Sr2ZnNi3Si4N2 (C222)

This crystal was built from SrNi2Si2N (I4/mmm; itself a constructed crystal) by replacing 25% of the Ni by Zn in an ordered pattern.

How was it computed?
r2SCAN: meta-GGA DFT, gave the structure
HSE06: hybrid DFT, relaxed for itself
PBEsol: plane-wave DFT, relaxed for itself

Computing times, on virtual CPUs of a shared AMD EPYC server
Method | k-points | One run
r2SCAN | 6×6×6 | 1.7 min on 1 CPU
PBEsol | 6×6×6 | 67 s on 1 CPU
HSE06 | 6×6×6 | 87 s on 6 CPUs
PBEsol+DMFT (w2dynamics) | 6×8×8 | not given
One run is the wall time to compute the 12-atom cell from scratch, at fixed geometry with those k-points, plus any analysis of its bands, orbitals and charges, which differs between methods. DMFT's k-points and times are for primitive cells, which can have fewer atoms, and one run covers its bands and all the iterations of its loop.

The properties listed below are for a state with no moment on Ni. HSE06 tends to make a metal's bands too wide and its moments too large, so a GGA is often nearer to measurement. The density of states is a broadened average over interpolated bands, and can be 20% or more from the value at the Fermi level itself.

Where are the atoms?
The crystal is orthorhombic (C222). Its primitive cell in JSON:
{"lattice_angstrom": [[3.8915, 0.0, -3.8915], [3.8749, 0.0, 3.8749], [1.9458, -5.9624, -1.9458]], "species": ["N", "N", "Si", "Si", "Si", "Si", "Zn", "Ni", "Ni", "Ni", "Sr", "Sr"], "fractional": [[0.5, 0.9937, 0.0], [0.0, 0.5063, 0.0], [0.3691, 0.984, 0.2888], [0.8422, 0.516, 0.2888], [0.1578, 0.516, 0.7112], [0.6309, 0.984, 0.7112], [0.0, 0.25, 0.5], [0.5, 0.75, 0.5], [0.5, 0.25, 0.5], [0.0, 0.75, 0.5], [0.0, 0.0066, 0.0], [0.5, 0.4934, 0.0]]}

What does the calculation predict?
Formation energy (eV/atom): r2SCAN gives −0.734, HSE06 gives −0.645, PBEsol gives −0.737
Volume per atom (Å³): r2SCAN gives 14.98, HSE06 gives 14.98, PBEsol gives 14.78
Bulk modulus (GPa): PBEsol gives 123
Density of states within 0.4 eV of E_F (states/eV per atom): r2SCAN gives 0.34, HSE06 gives 0.27, PBEsol gives 0.35

It has no band gap in r2SCAN, and the states at the Fermi level are mainly Ni d and Si p. It has none in HSE06 either. Dynamical mean-field theory (PBEsol+DMFT in w2dynamics; U = 8.9 eV and J = 0.93 eV on Ni d; a static U of 6 eV on N p) describes the paramagnet at 600 K. Such results depend on U and J, and some true Mott insulators stay metals. The paramagnet is a Fermi liquid. It has a mass enhancement of 1.1 and no large unscreened d moment.

What is known of its stability?
At 0 K, r2SCAN finds no imaginary vibration at the zone centre.